Relaxed structures from a DFT study of one H2 molecule in borophosphosilicate glass with three B and two P to 14 Si (modelled as Si28B6P4O75)

They can include metastable forms, forms that only their symmetry keeps from distorting, and reference structures, such as a clean host or a free molecule. Many lattices were held, and may come from another functional. Learned potentials proposed many of the starting structures, and made any amorphous part.

A cell of the film with one added H2 (6 B, 2 H, 75 O, 4 P and 28 Si atoms), relaxed in r2SCAN+rVV10:
115
Lattice="11.6022 -0.2262 0.2442 -0.2275 11.764 -0.137 0.246 -0.1383 11.7051" pbc="T T T"
O 1.479 8.868 -0.013
Si 5.848 8.531 0.098
O 10.712 0.453 0.344
O 8.345 1.553 0.311
O 4.838 9.765 0.33
O 9.834 3.639 0.629
O 5.223 7.104 0.56
O 8.269 10.818 0.749
O 2.573 3.349 0.823
Si 10.244 5.167 0.933
O 7.203 8.727 0.957
Si 9.265 0.463 1.063
O 0.181 5.494 1.184
O 4.812 0.566 1.3
P 1.927 9.132 1.444
O 2.603 10.55 1.448
Si 4.245 10.769 1.435
B 7.911 9.751 1.512
O 4.421 4.829 1.692
O 6.937 5.566 1.834
Si 5.399 6.118 1.838
H 0.452 2.759 2.034
P 3.058 4.109 1.961
O 2.78 8.079 1.992
O 9.305 5.804 2.068
O 0.567 9.302 2.208
B 0.927 5.868 2.266
B 8.032 6.17 2.389
O 2.133 5.25 2.535
O 9.448 0.851 2.637
H 0.159 2.691 2.718
O 8.277 9.705 2.821
O 4.968 10.4 2.824
O 3.318 3.24 3.238
O 0.483 6.803 3.156
O 5.091 6.838 3.228
O 7.863 7.154 3.309
Si 0.117 8.34 3.484
O 10.153 8.266 3.935
Si 8.577 8.502 3.858
P 9.008 0.784 4.133
O 7.445 0.915 4.052
Si 4.552 10.258 4.374
O 2.954 10.436 4.425
O 5.27 2.228 4.648
O 9.428 2.19 4.72
Si 3.76 2.785 4.733
Si 4.945 7.217 4.773
O 0.854 8.894 4.782
O 9.308 11.438 4.777
O 4.97 8.822 4.955
Si 6.264 1.076 5.178
O 0.276 1.911 5.212
O 5.289 11.422 5.221
O 2.843 1.578 5.282
O 3.541 6.614 5.294
O 7.909 8.719 5.31
O 1.287 5.062 5.438
Si 1.804 9.979 5.469
O 3.659 4.045 5.743
O 6.207 6.677 5.662
Si 10.527 2.428 5.913
O 1.061 11.341 5.928
Si 1.463 1.18 6.029
O 10.673 4.039 5.986
Si 2.78 5.389 6
B 11.594 5.029 6.051
Si 7.422 7.546 6.312
O 11.221 6.281 6.5
O 6.908 1.536 6.582
O 8.729 6.565 6.61
O 2.525 9.205 6.681
P 10.079 7.032 7.279
O 10.306 8.465 7.327
O 10.078 1.901 7.359
O 1.395 1.776 7.528
O 2.629 5.745 7.559
O 6.934 8.148 7.715
Si 6.838 1.287 8.176
Si 3.041 9.374 8.181
O 4.479 8.707 8.399
O 5.68 0.217 8.508
O 3.068 10.958 8.502
O 8.23 0.689 8.717
O 10.04 6.328 8.692
Si 9.716 1.308 8.809
Si 5.803 7.896 8.826
O 3.59 1.797 8.906
Si 2.024 2.216 8.949
O 6.508 2.672 8.948
O 5.496 6.315 8.993
O 1.899 3.792 9.131
Si 2.183 5.367 9.065
Si 4.241 0.349 9.214
O 1.967 8.69 9.158
O 10.704 0.161 9.372
O 0.817 6.087 9.481
B 4.728 5.546 9.823
O 9.757 2.53 9.889
O 3.395 5.825 10.022
Si 10.988 6.516 10.014
O 1.246 1.482 10.157
O 6.401 8.401 10.23
Si 0.954 9.136 10.315
O 0.639 10.69 10.317
O 5.255 4.459 10.428
O 11.194 8.065 10.419
Si 6.268 3.231 10.457
Si 11.728 0.118 10.633
O 4.356 0.19 10.815
O 7.702 3.685 11.064
O 10.254 5.808 11.244
Si 9.034 2.811 11.317
O 5.662 2.101 11.434
B 5.013 0.959 11.742

A cell of the film with one added H2 (6 B, 2 H, 75 O, 4 P and 28 Si atoms), relaxed in r2SCAN+rVV10:
115
Lattice="11.6022 -0.2262 0.2442 -0.2275 11.764 -0.137 0.246 -0.1383 11.7051" pbc="T T T"
O 1.482 8.861 -0.028
Si 5.853 8.528 0.091
O 10.706 0.453 0.325
O 8.34 1.553 0.29
O 4.846 9.766 0.319
O 9.831 3.633 0.624
O 5.225 7.106 0.562
O 8.266 10.825 0.749
O 2.532 3.323 0.868
Si 10.232 5.16 0.941
O 7.211 8.728 0.943
Si 9.264 0.47 1.049
O 0.164 5.48 1.209
O 4.81 0.564 1.297
P 1.927 9.123 1.43
O 2.609 10.537 1.435
Si 4.248 10.764 1.426
B 7.907 9.756 1.508
O 4.389 4.838 1.67
O 6.914 5.552 1.848
Si 5.38 6.115 1.838
P 3.04 4.108 1.98
O 2.772 8.063 1.979
O 9.283 5.787 2.073
H 1.313 1.284 2.204
O 0.567 9.302 2.192
B 0.914 5.869 2.283
B 8.013 6.162 2.392
H 0.89 0.859 2.648
O 9.456 0.879 2.617
O 2.115 5.247 2.558
O 8.258 9.712 2.82
O 4.972 10.392 2.813
O 0.476 6.814 3.165
O 5.07 6.83 3.231
O 3.335 3.263 3.263
O 7.849 7.159 3.299
Si 0.11 8.354 3.477
Si 8.568 8.505 3.849
O 10.145 8.274 3.916
O 7.459 0.926 4.046
P 9.025 0.802 4.116
Si 4.556 10.263 4.365
O 2.958 10.445 4.416
O 5.288 2.247 4.657
O 9.443 2.206 4.706
O 9.335 11.454 4.75
Si 3.777 2.8 4.754
Si 4.941 7.222 4.775
O 0.842 8.921 4.772
O 4.973 8.827 4.949
Si 6.279 1.083 5.173
O 0.294 1.938 5.207
O 5.297 11.431 5.203
O 2.863 1.591 5.299
O 3.54 6.626 5.31
O 7.912 8.718 5.306
O 1.292 5.069 5.453
Si 1.804 9.996 5.459
O 6.208 6.679 5.656
O 3.67 4.058 5.767
Si 10.537 2.441 5.904
O 1.067 11.36 5.921
Si 1.473 1.199 6.028
O 10.674 4.053 5.991
Si 2.783 5.399 6.017
B 11.597 5.04 6.059
Si 7.423 7.547 6.309
O 11.224 6.292 6.507
O 6.923 1.53 6.58
O 8.729 6.566 6.614
O 2.524 9.216 6.668
O 10.079 1.901 7.343
P 10.077 7.034 7.287
O 10.297 8.469 7.341
O 1.397 1.792 7.529
O 2.625 5.758 7.574
O 6.929 8.15 7.709
Si 6.846 1.279 8.173
Si 3.037 9.374 8.171
O 4.472 8.702 8.392
O 5.686 0.208 8.499
O 3.07 10.956 8.502
O 8.239 0.685 8.714
O 10.04 6.322 8.697
Si 9.724 1.311 8.796
Si 5.798 7.893 8.819
O 3.598 1.794 8.899
O 6.509 2.661 8.947
Si 2.034 2.219 8.95
O 5.492 6.311 8.982
O 1.915 3.794 9.143
Si 2.184 5.372 9.079
O 1.956 8.688 9.141
Si 4.248 0.346 9.207
O 10.719 0.168 9.355
O 0.814 6.081 9.5
B 4.728 5.546 9.82
O 9.761 2.534 9.876
O 3.398 5.833 10.033
Si 10.984 6.514 10.022
O 1.258 1.479 10.156
O 6.4 8.392 10.223
Si 0.951 9.134 10.304
O 0.64 10.689 10.309
O 5.253 4.456 10.418
O 11.189 8.066 10.417
Si 6.268 3.229 10.452
Si 11.735 0.12 10.623
O 4.367 0.191 10.808
O 7.703 3.688 11.053
Si 9.034 2.812 11.303
O 10.25 5.812 11.256
O 5.66 2.107 11.439
B 5.017 0.96 11.739

A cell of the film with one added H2 (6 B, 2 H, 75 O, 4 P and 28 Si atoms), relaxed in r2SCAN+rVV10:
115
Lattice="11.6022 -0.2262 0.2442 -0.2275 11.764 -0.137 0.246 -0.1383 11.7051" pbc="T T T"
O 1.488 8.841 -0.012
Si 5.84 8.504 0.112
O 10.689 0.422 0.338
O 8.327 1.525 0.313
O 4.831 9.74 0.341
O 9.822 3.601 0.646
O 5.213 7.08 0.579
O 8.25 10.797 0.768
O 2.541 3.322 0.858
Si 10.227 5.129 0.957
O 7.195 8.701 0.968
Si 9.25 0.441 1.068
O 0.159 5.45 1.223
O 4.799 0.539 1.315
P 1.92 9.099 1.45
Si 4.237 10.741 1.448
B 7.895 9.728 1.529
O 2.598 10.515 1.463
O 4.391 4.813 1.706
O 6.912 5.533 1.864
Si 5.378 6.095 1.859
H 1.238 1.467 1.957
P 3.037 4.085 1.989
O 2.765 8.042 2.004
O 9.281 5.765 2.087
O 0.554 9.27 2.203
B 0.907 5.839 2.298
B 8.012 6.139 2.409
H 0.927 1.072 2.51
O 9.45 0.845 2.637
O 2.11 5.219 2.575
O 8.254 9.684 2.839
O 4.965 10.369 2.833
O 0.467 6.783 3.179
O 5.072 6.818 3.248
O 3.314 3.218 3.262
O 7.85 7.131 3.323
Si 0.104 8.324 3.492
O 10.141 8.25 3.94
Si 8.564 8.479 3.871
P 9.013 0.776 4.135
O 7.449 0.907 4.06
Si 4.55 10.24 4.385
O 2.952 10.423 4.436
O 5.275 2.221 4.663
O 9.436 2.18 4.722
Si 3.763 2.77 4.757
Si 4.936 7.201 4.794
O 0.843 8.891 4.783
O 9.314 11.428 4.776
O 4.965 8.806 4.973
Si 6.268 1.063 5.186
O 0.285 1.91 5.223
O 5.291 11.409 5.221
O 2.853 1.562 5.313
O 3.533 6.603 5.323
O 7.904 8.695 5.326
O 1.282 5.047 5.466
Si 1.798 9.969 5.476
O 6.2 6.656 5.677
O 3.658 4.033 5.763
Si 10.529 2.416 5.921
O 1.058 11.331 5.937
Si 1.463 1.17 6.046
O 10.667 4.028 6.007
Si 2.775 5.373 6.025
B 11.589 5.016 6.074
Si 7.415 7.524 6.33
O 11.216 6.268 6.523
O 6.909 1.514 6.594
O 8.722 6.545 6.634
O 2.515 9.189 6.686
P 10.071 7.012 7.305
O 10.072 1.879 7.361
O 10.295 8.446 7.359
O 1.388 1.761 7.546
O 2.624 5.723 7.585
O 6.922 8.127 7.73
Si 6.835 1.259 8.186
Si 3.028 9.347 8.189
O 4.462 8.673 8.411
O 5.676 0.186 8.512
O 3.062 10.928 8.52
O 8.229 0.662 8.725
O 10.034 6.3 8.715
Si 9.714 1.285 8.812
Si 5.79 7.869 8.839
O 3.587 1.767 8.919
Si 2.023 2.191 8.969
O 6.499 2.639 8.964
O 5.49 6.287 9.006
Si 2.179 5.343 9.092
Si 4.239 0.319 9.225
O 1.904 3.766 9.158
O 1.945 8.661 9.156
O 10.708 0.138 9.367
O 0.809 6.055 9.509
B 4.722 5.521 9.84
O 9.752 2.503 9.898
O 3.391 5.806 10.045
Si 10.98 6.484 10.039
O 1.244 1.451 10.174
O 6.389 8.373 10.244
Si 0.945 9.106 10.324
O 0.629 10.66 10.327
O 5.246 4.431 10.44
O 11.185 8.033 10.445
Si 6.26 3.203 10.471
Si 11.721 0.09 10.637
O 4.36 0.162 10.825
O 7.695 3.66 11.072
Si 9.025 2.783 11.324
O 10.246 5.774 11.268
O 5.652 2.078 11.454
B 5.008 0.933 11.756

A cell of the film with one added H2 (6 B, 2 H, 75 O, 4 P and 28 Si atoms), relaxed in r2SCAN+rVV10:
115
Lattice="11.6022 -0.2262 0.2442 -0.2275 11.764 -0.137 0.246 -0.1383 11.7051" pbc="T T T"
O 1.485 8.856 -0.017
Si 5.822 8.527 0.099
O 10.717 0.432 0.33
O 8.353 1.541 0.29
O 4.809 9.761 0.321
O 9.833 3.629 0.621
O 5.197 7.103 0.569
O 8.265 10.812 0.744
O 2.523 3.33 0.854
Si 10.229 5.157 0.941
Si 9.27 0.452 1.047
O 7.177 8.732 0.953
O 0.159 5.479 1.212
O 4.797 0.566 1.288
P 1.916 9.131 1.443
O 2.584 10.554 1.443
Si 4.226 10.771 1.426
B 7.892 9.75 1.509
O 4.387 4.823 1.681
O 6.909 5.557 1.83
Si 5.372 6.108 1.84
P 3.03 4.1 1.975
O 2.77 8.087 2.007
O 9.276 5.78 2.073
O 0.547 9.299 2.192
B 0.91 5.865 2.286
B 8.005 6.157 2.388
O 9.467 0.85 2.618
O 2.113 5.243 2.559
O 8.252 9.705 2.819
O 4.956 10.403 2.81
O 0.475 6.811 3.168
O 5.07 6.812 3.241
O 3.311 3.241 3.254
O 7.84 7.154 3.296
Si 0.101 8.349 3.478
Si 8.559 8.498 3.849
O 10.136 8.263 3.919
O 7.462 0.926 4.036
P 9.025 0.78 4.114
Si 4.552 10.265 4.364
O 2.954 10.446 4.429
H 7.937 4.171 4.473
O 5.285 2.239 4.639
O 9.46 2.18 4.699
Si 3.776 2.794 4.745
H 7.409 4.571 4.815
Si 4.935 7.222 4.779
O 0.833 8.925 4.769
O 9.316 11.428 4.756
O 4.97 8.828 4.94
Si 6.28 1.084 5.162
O 0.306 1.923 5.196
O 5.303 11.43 5.198
O 2.872 1.586 5.311
O 3.532 6.631 5.315
O 7.905 8.715 5.307
O 1.292 5.059 5.451
Si 1.798 9.989 5.466
O 3.679 4.061 5.748
O 6.197 6.687 5.674
Si 10.549 2.423 5.899
O 1.07 11.354 5.938
Si 1.479 1.192 6.034
O 10.677 4.036 5.983
Si 2.783 5.393 6.012
B 11.596 5.026 6.055
Si 7.423 7.548 6.318
O 11.22 6.278 6.503
O 6.925 1.535 6.568
O 8.726 6.562 6.615
O 2.507 9.195 6.672
O 10.094 1.883 7.339
P 10.077 7.025 7.284
O 10.304 8.459 7.336
O 1.391 1.798 7.529
O 2.628 5.738 7.572
O 6.945 8.15 7.724
Si 6.848 1.281 8.16
Si 3.04 9.361 8.167
O 4.478 8.689 8.369
O 5.689 0.209 8.484
O 3.078 10.944 8.488
O 8.241 0.684 8.703
O 10.043 6.316 8.696
Si 9.729 1.301 8.793
Si 5.8 7.888 8.819
O 3.597 1.784 8.889
O 6.511 2.663 8.936
Si 2.034 2.214 8.952
O 5.501 6.304 8.98
Si 2.189 5.363 9.081
Si 4.252 0.338 9.194
O 1.921 3.786 9.158
O 1.977 8.676 9.156
O 10.716 0.154 9.36
O 0.817 6.073 9.497
B 4.734 5.542 9.817
O 9.767 2.524 9.873
O 3.405 5.832 10.028
Si 10.988 6.507 10.02
O 1.258 1.468 10.154
O 6.377 8.392 10.232
Si 0.962 9.124 10.309
O 0.651 10.679 10.303
Si 6.272 3.223 10.444
O 5.258 4.45 10.417
O 11.199 8.058 10.415
Si 11.739 0.106 10.622
O 4.371 0.181 10.795
O 7.708 3.675 11.049
Si 9.041 2.802 11.3
O 10.251 5.81 11.256
O 5.663 2.097 11.426
B 5.014 0.954 11.727

A cell of the film with one added H2 (6 B, 2 H, 75 O, 4 P and 28 Si atoms), relaxed in r2SCAN+rVV10:
115
Lattice="11.6022 -0.2262 0.2442 -0.2275 11.764 -0.137 0.246 -0.1383 11.7051" pbc="T T T"
O 1.486 8.815 -0.065
Si 5.82 8.486 0.075
O 10.687 0.425 0.32
O 8.31 1.5 0.274
O 4.811 9.721 0.308
O 5.194 7.064 0.547
O 9.791 3.585 0.619
O 8.258 10.776 0.733
O 2.494 3.258 0.876
Si 10.193 5.112 0.932
O 7.18 8.689 0.922
Si 9.241 0.427 1.037
O 0.125 5.434 1.198
O 4.765 0.517 1.286
P 1.898 9.062 1.405
O 2.577 10.477 1.434
Si 4.213 10.716 1.418
B 7.878 9.713 1.492
O 4.342 4.799 1.645
O 6.874 5.506 1.837
Si 5.34 6.07 1.823
P 3.004 4.058 1.976
O 2.734 7.998 1.961
O 9.243 5.741 2.064
O 0.523 9.23 2.143
H 1.258 1.273 2.167
B 0.873 5.817 2.275
B 7.972 6.118 2.379
O 9.425 0.838 2.606
O 2.072 5.191 2.554
H 0.912 0.848 2.674
O 8.215 9.672 2.808
O 4.947 10.347 2.801
O 0.436 6.76 3.159
O 5.03 6.781 3.218
O 3.322 3.23 3.264
O 7.809 7.119 3.282
Si 0.073 8.305 3.448
Si 8.531 8.463 3.833
O 10.109 8.233 3.892
O 7.431 0.885 4.037
P 8.996 0.761 4.105
Si 4.53 10.22 4.352
O 2.933 10.413 4.399
O 5.261 2.203 4.666
O 9.415 2.165 4.696
O 0.814 8.89 4.73
O 9.308 11.412 4.738
Si 3.752 2.759 4.756
Si 4.909 7.175 4.762
O 4.938 8.781 4.935
Si 6.254 1.037 5.168
O 0.265 1.904 5.2
O 5.275 11.382 5.193
O 2.833 1.548 5.291
O 3.51 6.579 5.303
O 7.881 8.676 5.293
O 1.258 5.028 5.447
Si 1.773 9.959 5.432
O 6.179 6.635 5.639
O 3.635 4.013 5.774
Si 10.506 2.402 5.897
O 1.033 11.318 5.899
Si 1.442 1.157 6.018
O 10.64 4.014 5.988
Si 2.748 5.356 6.013
B 11.563 5.001 6.052
Si 7.389 7.507 6.297
O 11.191 6.256 6.495
O 6.904 1.476 6.575
O 8.696 6.529 6.61
O 2.49 9.174 6.639
O 10.048 1.858 7.335
P 10.046 6.996 7.28
O 10.267 8.431 7.336
O 1.367 1.742 7.521
O 2.585 5.723 7.567
O 6.885 8.114 7.691
Si 2.994 9.326 8.146
Si 6.821 1.223 8.167
O 4.424 8.646 8.378
O 5.661 0.15 8.488
O 3.037 10.906 8.484
O 8.215 0.634 8.71
O 10.013 6.281 8.688
Si 9.696 1.27 8.789
Si 5.757 7.849 8.802
O 3.577 1.743 8.879
Si 2.014 2.171 8.938
O 6.479 2.604 8.941
O 5.463 6.265 8.967
O 1.899 3.747 9.13
Si 2.153 5.327 9.073
O 1.898 8.646 9.101
Si 4.22 0.292 9.192
O 10.697 0.133 9.351
O 0.78 6.025 9.503
B 4.697 5.501 9.805
O 9.726 2.497 9.865
O 3.369 5.794 10.022
Si 10.951 6.463 10.018
O 1.245 1.43 10.148
O 6.359 8.351 10.205
Si 0.919 9.088 10.287
O 0.603 10.641 10.309
Si 6.231 3.178 10.441
O 5.217 4.405 10.397
O 11.16 8.012 10.423
Si 11.713 0.08 10.617
O 4.334 0.139 10.793
O 7.663 3.638 11.049
O 10.208 5.76 11.246
Si 8.998 2.765 11.294
O 5.617 2.06 11.43
B 4.976 0.911 11.727

A cell of the film with one added H2 (6 B, 2 H, 75 O, 4 P and 28 Si atoms), relaxed in r2SCAN+rVV10:
115
Lattice="11.6022 -0.2262 0.2442 -0.2275 11.764 -0.137 0.246 -0.1383 11.7051" pbc="T T T"
Si 5.822 8.561 0.114
O 1.33 8.89 0.059
O 10.718 0.404 0.333
O 8.401 1.604 0.301
O 4.8 9.788 0.322
O 9.886 3.705 0.586
O 5.205 7.131 0.576
H 9.83 8.453 0.72
O 8.208 10.879 0.789
O 2.517 3.38 0.888
Si 10.253 5.235 0.933
O 7.158 8.78 0.993
Si 9.276 0.486 1.06
O 0.177 5.57 1.219
O 4.811 0.588 1.312
H 10.181 8.792 1.283
O 2.576 10.589 1.424
Si 4.219 10.793 1.432
P 1.889 9.177 1.473
B 7.858 9.808 1.553
O 4.385 4.869 1.716
O 6.91 5.593 1.857
Si 5.375 6.15 1.859
P 3.025 4.15 2.008
O 2.76 8.118 1.981
O 9.278 5.817 2.066
B 0.917 5.935 2.307
O 0.588 9.39 2.314
B 8.014 6.199 2.396
O 9.49 0.883 2.63
O 2.11 5.297 2.589
O 4.923 10.407 2.825
O 8.206 9.764 2.867
O 0.475 6.868 3.201
O 5.078 6.879 3.248
O 3.305 3.292 3.289
O 7.859 7.193 3.309
Si 0.101 8.399 3.549
O 10.133 8.33 3.943
Si 8.553 8.546 3.873
O 7.476 0.949 4.046
P 9.041 0.817 4.125
Si 4.545 10.284 4.386
O 2.946 10.441 4.478
O 5.298 2.271 4.639
O 9.465 2.223 4.706
Si 3.79 2.824 4.766
Si 4.951 7.253 4.797
O 9.34 11.473 4.773
O 0.813 8.938 4.866
O 4.984 8.858 4.977
Si 6.289 1.111 5.167
O 0.319 1.938 5.201
O 5.3 11.463 5.198
O 2.887 1.611 5.328
O 3.551 6.651 5.329
O 7.906 8.735 5.337
O 1.328 5.07 5.472
Si 1.798 10.004 5.534
O 6.211 6.7 5.68
O 3.709 4.08 5.785
B 0.027 5.272 5.81
Si 10.565 2.45 5.899
O 10.706 4.061 5.982
Si 2.814 5.414 6.039
O 1.091 11.385 5.991
Si 1.492 1.223 6.054
Si 7.446 7.544 6.327
O 11.25 6.303 6.482
O 6.928 1.567 6.575
O 8.75 6.545 6.579
O 2.497 9.203 6.741
O 10.106 1.914 7.337
P 10.089 7.021 7.264
O 10.285 8.458 7.332
O 1.398 1.848 7.541
O 2.659 5.769 7.597
O 7.007 8.116 7.757
Si 6.862 1.317 8.17
Si 3.097 9.37 8.211
O 4.545 8.702 8.344
O 5.713 0.236 8.497
O 3.123 10.954 8.517
O 8.256 0.727 8.711
O 10.064 6.29 8.666
Si 9.746 1.337 8.793
Si 5.846 7.894 8.841
O 3.605 1.795 8.899
Si 2.048 2.238 8.969
O 6.518 2.692 8.956
O 5.533 6.316 9.028
Si 2.22 5.386 9.104
Si 4.28 0.362 9.213
O 1.965 3.81 9.184
O 2.104 8.682 9.268
O 10.725 0.184 9.359
O 0.836 6.079 9.508
O 9.797 2.566 9.865
B 4.754 5.561 9.859
Si 11.01 6.533 9.982
O 3.426 5.862 10.059
O 1.257 1.501 10.169
O 11.228 8.103 10.265
O 6.402 8.425 10.252
Si 0.977 9.151 10.305
O 0.684 10.709 10.257
Si 6.299 3.25 10.468
O 5.265 4.463 10.459
Si 11.747 0.124 10.62
O 4.406 0.222 10.814
O 7.74 3.719 11.047
Si 9.082 2.856 11.295
O 10.272 5.914 11.261
O 5.714 2.121 11.463
B 5.049 0.984 11.753

A cell of the film with one added H2 (6 B, 2 H, 75 O, 4 P and 28 Si atoms), relaxed in r2SCAN+rVV10:
115
Lattice="11.586 -0.1033 0.2494 -0.1051 11.793 0.2544 0.2481 0.2535 11.7058" pbc="T T T"
H 0.732 3.718 0.34
O 8.387 1.158 0.437
Si 7.291 2.364 0.417
O -0.024 9.662 0.435
H 1.413 3.553 0.601
Si 1.854 6.983 0.727
O 2.149 8.608 0.809
O 0.274 6.728 0.884
O 1.883 11.087 0.857
O 5.897 1.757 1.011
O 9.564 7.975 1.042
Si 5.419 10.31 1.198
O 7.776 3.598 1.319
O 7.014 10.635 1.252
B 5.948 7.66 1.351
O 5.184 8.772 1.618
O 0.078 0.918 1.658
O 9.586 5.422 1.791
Si 10.393 6.789 1.78
Si 1.447 0.106 1.917
O 2.714 6.266 1.898
O 2.582 1.178 2.257
Si 8.943 4.052 2.34
O 4.76 11.327 2.277
Si 5.527 0.985 2.386
O 10.017 2.846 2.389
O 6.154 6.79 2.381
O 9.354 0.253 2.935
Si 10.516 1.397 2.882
O 6.837 0.847 3.289
B 3.181 1.753 3.328
O 4.537 1.866 3.314
O 10.653 7.318 3.323
O 1.102 10.837 3.359
Si 2.724 6.256 3.521
O 8.273 4.312 3.782
O 1.402 7.149 3.946
Si 5.698 7.067 3.93
Si 8.123 0.215 3.987
O 4.086 6.911 4.071
O 2.549 4.808 4.169
O 11.004 1.568 4.442
O 2.489 2.242 4.387
P 11.482 6.584 4.434
O 6.066 8.552 4.406
O 11.275 5.143 4.481
B 1.5 10.562 4.631
O 6.52 6.032 4.837
O 7.739 10.51 4.758
O 2.751 10.917 5.047
Si 7.549 4.824 5.12
O 8.53 1.17 5.236
Si 2.814 3.604 5.205
Si 6.517 9.697 5.431
O 0.595 9.943 5.443
Si 10.003 1.623 5.719
O 4.351 3.742 5.681
O 11.102 7.381 5.706
O 5.295 10.736 5.672
O 6.721 3.601 5.763
B 5.5 3.161 6.157
O 8.674 5.29 6.209
Si 0.303 8.627 6.312
Si 3.798 10.764 6.282
O 9.989 3.04 6.451
O 1.82 3.584 6.486
O 10.49 0.515 6.821
O 1.679 8.003 6.844
O 6.993 9.023 6.822
O 3.709 0.212 7.025
O 5.469 2.127 7.04
O 3.592 9.392 7.091
Si 9.447 4.32 7.26
B 2.779 8.416 7.55
O 10.868 8.844 7.736
O 0.887 1.38 7.765
Si 4.362 1.375 7.941
Si 1.714 2.786 7.889
O 10.768 5.021 7.95
P 11.01 0.775 8.281
O 3.172 2.366 8.414
O 8.396 3.93 8.409
Si 7.251 9.338 8.382
O 8.699 10.046 8.572
O 3.111 7.774 8.692
O 0.883 3.705 8.93
O 5.838 4.456 8.912
O 1.056 6.133 8.9
Si 10.241 9.724 8.903
O 6.06 10.301 8.899
O 3.57 5.225 9.034
O 10.197 1.636 9.127
O 11.093 11.111 9.058
O 5.094 0.811 9.253
P 11.573 4.887 9.3
B 4.902 5.357 9.334
O 7.269 7.986 9.251
Si 2.567 6.455 9.433
Si 7.348 4.274 9.561
O 5.261 6.459 10.08
Si 5.868 11.393 10.078
O 7.714 5.664 10.328
O 10.414 8.9 10.281
O 2.017 10.126 10.322
Si 6.774 6.975 10.4
O 10.776 4.931 10.513
O 7.363 11.828 10.531
O 7.247 3.081 10.621
O 2.563 6.658 11.021
O 5.127 10.791 11.394
P 1.731 10.071 11.746
O 6.75 7.716 11.826
Si 10.345 9.429 11.802
O 9.527 10.802 11.795
Si 8.208 11.701 11.909

A cell of the film with one added H2 (6 B, 2 H, 75 O, 4 P and 28 Si atoms), relaxed in r2SCAN+rVV10:
115
Lattice="11.586 -0.1033 0.2494 -0.1051 11.793 0.2544 0.2481 0.2535 11.7058" pbc="T T T"
H 3.807 4.136 0.24
O 8.403 1.165 0.433
Si 7.303 2.366 0.413
O -0.018 9.657 0.444
Si 1.848 6.978 0.728
O 2.156 8.599 0.802
O 0.269 6.729 0.894
O 1.89 11.079 0.871
O 5.912 1.75 1.005
O 9.562 7.984 1.056
Si 5.43 10.319 1.198
O 7.782 3.601 1.316
B 5.951 7.669 1.346
O 7.025 10.644 1.252
O 5.191 8.782 1.619
O 0.087 0.92 1.664
O 9.578 5.43 1.799
Si 10.388 6.795 1.791
Si 1.45 0.102 1.928
O 2.707 6.255 1.896
O 2.59 1.168 2.265
Si 8.947 4.053 2.34
O 4.771 11.333 2.28
Si 5.536 0.992 2.386
O 10.026 2.849 2.389
O 6.157 6.796 2.374
O 9.357 0.257 2.935
Si 10.521 1.4 2.884
O 6.843 0.861 3.294
B 3.19 1.754 3.329
O 4.544 1.882 3.303
O 10.651 7.321 3.336
O 1.096 10.836 3.371
Si 2.723 6.248 3.521
O 8.275 4.302 3.782
O 1.404 7.145 3.945
Si 5.699 7.066 3.923
Si 8.126 0.216 3.986
O 4.088 6.903 4.063
O 2.547 4.802 4.173
O 11.006 1.568 4.445
O 2.499 2.237 4.393
P 11.485 6.578 4.437
O 6.056 8.551 4.407
O 11.28 5.136 4.471
B 1.493 10.558 4.643
O 7.731 10.508 4.742
O 6.525 6.032 4.827
Si 7.55 4.823 5.116
O 2.742 10.914 5.062
O 8.535 1.157 5.244
Si 2.814 3.601 5.211
Si 6.513 9.699 5.426
O 0.588 9.931 5.449
Si 10.006 1.618 5.724
O 4.349 3.747 5.691
O 11.112 7.362 5.719
O 5.291 10.739 5.671
O 6.719 3.604 5.763
B 5.5 3.167 6.163
O 8.677 5.291 6.203
Si 0.312 8.613 6.32
Si 3.798 10.768 6.29
O 9.982 3.035 6.455
O 1.816 3.577 6.488
O 10.504 0.512 6.823
O 1.7 7.998 6.836
O 6.995 9.03 6.817
O 3.713 0.22 7.03
O 5.472 2.134 7.046
O 3.599 9.401 7.109
Si 9.443 4.319 7.258
B 2.784 8.423 7.561
O 0.89 1.379 7.782
O 10.889 8.825 7.755
Si 4.365 1.382 7.947
Si 1.714 2.788 7.897
O 10.766 5.018 7.945
P 11.013 0.769 8.287
O 3.174 2.372 8.421
O 8.387 3.938 8.406
Si 7.256 9.342 8.376
O 8.71 10.036 8.567
O 3.097 7.792 8.714
O 0.881 3.711 8.935
O 5.827 4.455 8.918
O 1.049 6.139 8.892
Si 10.25 9.715 8.909
O 6.072 10.314 8.894
O 3.562 5.236 9.018
O 10.192 1.626 9.129
O 11.098 11.105 9.061
O 7.263 7.989 9.243
O 5.102 0.82 9.258
P 11.567 4.893 9.297
B 4.893 5.362 9.331
Si 2.558 6.458 9.432
Si 7.34 4.278 9.561
O 5.251 6.469 10.071
Si 5.88 11.401 10.078
O 7.703 5.669 10.327
O 10.415 8.898 10.292
O 2.017 10.136 10.327
Si 6.765 6.981 10.394
O 10.768 4.946 10.508
O 7.377 11.833 10.529
O 7.251 3.082 10.618
O 2.546 6.635 11.025
O 5.14 10.799 11.393
H 4.365 3.728 11.793
O 6.745 7.726 11.818
Si 10.349 9.431 11.811
P 1.735 10.07 11.751
O 9.539 10.81 11.799
Si 8.22 11.707 11.908
